Relaxed surfaces of Rb2Ni9In7 (P-3m1)

Miller indices refer to the conventional cell with roughly a = 5.2 Å, c = 15.4 Å. A slab's termination, or an adsorbate's site, needn't be the most stable one. Unless it was free, the lattice is the bulk crystal's, which may come from another functional.

A (0001) slab (7 In, 9 Ni and 2 Rb atoms, net moment 2.3 μB), relaxed in r2SCAN+rVV10:
18
Lattice="5.2228 0 0 -2.6114 4.5231 0 0 0 28.5778" pbc="T T F"
Rb 2.611 1.508 7.824
In 0 3.015 10.033
In 0 0 10.053
In 2.611 1.508 12.042
Ni 0 1.551 12.217
Ni -1.268 3.747 12.217
Ni 1.268 3.747 12.217
In 0 0 14.289
Ni 2.611 0 14.289
Ni -1.306 2.262 14.289
Ni 1.306 2.262 14.289
Ni 1.344 0.776 16.36
Ni 3.879 0.776 16.36
Ni 2.611 2.972 16.36
In 0 3.015 16.536
In 0 0 18.525
In 2.611 1.508 18.544
Rb 0 3.015 20.754

A (10-11) slab (21 In, 27 Ni and 6 Rb atoms, net moment 8.7 μB), relaxed in r2SCAN+rVV10 with the first 18 atoms held:
54
Lattice="5.2228 0 0 2.6114 15.4138 0 0 0 28.0423" pbc="T T F"
In 2.611 1.855 12.274
Ni 3.954 14.966 12.333
Ni 6.491 14.966 12.333
In 2.611 12.759 12.467
Ni 5.223 12.759 12.467
Ni 3.954 10.552 12.6
Ni 6.491 10.552 12.6
In 5.223 8.25 12.66
Rb 2.611 5.814 13.489
In 5.223 1.398 13.711
Ni 3.917 12.096 14.629
Ni 6.529 12.096 14.629
Ni 2.611 14.284 14.557
In 5.223 14.468 14.569
In 2.611 9.723 14.689
Ni 5.223 9.907 14.701
In 5.223 7.379 15.547
Rb 2.611 2.963 15.768
In 5.223 2.839 7.721
In 5.223 14.029 7.721
Ni 1.278 0.71 8.217
Ni 3.945 0.71 8.217
Rb 5.223 7.097 8.265
In 2.611 9.787 8.269
Ni 3.866 12.002 8.435
Ni 6.58 12.002 8.435
Ni 2.611 14.056 8.36
In 2.612 2.769 9.208
Ni 2.611 0.152 10.197
Ni 3.973 13.457 10.315
Ni 6.473 13.457 10.315
In 5.223 0.466 10.386
In 5.223 10.992 10.377
Ni 2.611 11.221 10.427
Rb 5.223 4.433 11.232
In 2.611 8.673 11.169
In 5.223 0.552 16.662
Ni 2.611 11.482 16.741
In 5.223 11.471 16.735
Ni 3.876 13.684 16.661
Ni 6.569 13.684 16.661
Ni 3.912 9.24 16.897
Ni 6.533 9.24 16.897
In 2.611 6.941 17.026
In 2.611 0.041 18.191
Rb 5.223 4.626 18.507
Ni 3.896 10.857 18.83
Ni 6.55 10.857 18.83
Ni 5.223 12.956 18.798
Ni 2.611 8.852 18.877
In 2.611 13.089 18.964
In 5.223 8.654 19.253
In 2.61 6.746 20.165
Rb 5.223 0.693 20.735

A (01-11) slab (21 In, 27 Ni and 6 Rb atoms, net moment 6.7 μB), relaxed in r2SCAN+rVV10 with the first 27 atoms held:
54
Lattice="5.2228 0 0 -2.6114 15.4138 0 0 0 30.7809" pbc="T T F"
In 0 3.921 12.274
Ni 2.611 3.762 12.368
In 0 12.688 12.737
Ni -1.343 14.989 12.842
Ni 1.343 14.989 12.842
In 2.611 6.279 13.127
Ni 1.306 1.991 13.655
Ni 3.917 1.991 13.655
In 2.611 13.116 14.183
Ni 1.343 4.407 14.468
Ni 3.88 4.407 14.468
In 0 6.707 14.573
Ni 0 0.22 14.942
In 2.611 0.06 15.036
Rb 2.611 9.157 15.398
In 0 2.655 15.817
Ni 2.611 2.655 15.817
Rb 0 11.566 16.236
In 2.611 5.249 16.598
Ni 0 5.089 16.692
In 2.611 14.016 17.061
Ni 1.343 0.903 17.166
Ni 3.88 0.903 17.166
In 0 7.607 17.451
Ni 1.306 3.318 17.979
Ni 3.917 3.318 17.979
In 0 14.444 18.507
In 2.611 2.279 7.974
Ni 0 2.246 8.324
In 0 4.772 8.66
Ni 1.287 0.638 9.503
Ni 3.936 0.638 9.503
Ni 1.296 3.076 10.177
Ni 3.927 3.076 10.177
In 2.611 5.344 10.18
In 2.611 14.142 10.637
Ni 0 14.337 10.726
Rb 0 7.733 10.91
Rb 2.611 10.707 11.161
Ni 0 1.322 11.544
In 2.611 1.343 11.558
Ni 1.239 5.708 18.735
Ni 3.984 5.708 18.735
In 2.611 7.896 19.021
Ni 2.611 1.627 19.233
In 0 1.268 19.279
Ni 0 3.941 19.926
In 2.611 4.223 20.284
Rb 2.611 12.496 20.57
Ni 1.266 2.302 21.211
Ni 3.957 2.302 21.211
In 2.611 0.001 21.431
Rb 0 6.559 21.788
In 0 0.682 22.688

A (01-11) slab (35 In, 45 Ni and 10 Rb atoms, net moment 10.5 μB), relaxed in r2SCAN+rVV10 with the first 27 atoms held:
90
Lattice="5.2228 0 0 -2.6114 15.4138 0 0 0 39.4289" pbc="T T F"
In 2.611 5.249 16.598
Ni 0 5.089 16.692
In 2.611 14.016 17.061
Ni 1.343 0.903 17.166
Ni 3.88 0.903 17.166
In 0 7.607 17.451
Ni 1.306 3.318 17.979
Ni 3.917 3.318 17.979
In 0 14.444 18.507
Ni 1.269 5.734 18.792
Ni 3.954 5.734 18.792
In 2.611 8.034 18.897
Ni 2.611 1.547 19.266
In 0 1.388 19.36
Rb 0 10.484 19.722
Ni 0 3.982 20.141
In 2.611 3.982 20.141
Rb 2.611 12.893 20.56
In 0 6.576 20.922
Ni 2.611 6.416 21.016
In 0 15.343 21.385
Ni 1.269 2.23 21.49
Ni 3.954 2.23 21.49
In 2.611 8.934 21.775
Ni 1.306 4.646 22.303
Ni 3.917 4.646 22.303
In 0 0.357 22.831
Rb 2.611 14.619 6.988
In 2.611 2.201 8.056
Ni 0 2.203 8.431
In 0 4.755 8.813
Ni 1.29 0.559 9.598
Ni 3.933 0.559 9.598
In 2.611 5.331 10.234
Ni 1.312 3.017 10.264
Ni 3.911 3.017 10.264
In 2.611 13.991 10.728
Ni 0 14.284 10.751
Rb 0 8.3 10.978
Ni 0 1.261 11.629
In 2.611 1.273 11.658
In 0 3.896 12.327
Ni 2.611 3.724 12.409
In 0 12.508 12.606
Ni -1.344 14.88 12.896
Ni 1.344 14.88 12.896
In 2.611 6.241 13.076
Ni 1.296 1.963 13.726
Ni 3.927 1.963 13.726
In 2.611 13.02 14.167
Ni 1.352 4.395 14.489
Ni 3.871 4.395 14.489
In 0 6.68 14.551
Ni 0 0.171 14.948
Rb 2.611 9.275 14.953
In 2.611 0.012 15.063
In 0 2.649 15.842
Ni 2.611 2.64 15.841
Rb 0 11.515 16.242
Ni 1.329 7.08 23.101
Ni 3.893 7.08 23.101
In 0 9.414 23.229
Ni 0 2.88 23.579
In 2.611 2.692 23.655
Rb 2.611 11.855 24.094
Ni 2.611 5.329 24.417
In 0 5.321 24.461
In 2.611 7.953 25.178
Ni 0 7.774 25.286
Rb 0 14.173 25.304
In 0 1.293 25.74
Ni 1.378 3.56 25.756
Ni 3.845 3.56 25.756
In 0 10.354 26.235
Ni 1.361 6.007 26.567
Ni 3.862 6.007 26.567
In 2.611 1.778 27.274
Ni -1.248 8.383 27.332
Ni 1.248 8.383 27.332
In 2.611 10.571 27.727
In 0 3.986 27.854
Ni 2.611 4.333 27.866
Ni 0 6.628 28.495
In 2.611 6.924 28.901
Rb 2.611 15.284 29.355
Ni 1.254 5.015 29.816
Ni 3.969 5.015 29.816
In 2.611 2.755 30.143
Rb 0 9.195 30.432
In 0 3.443 31.345
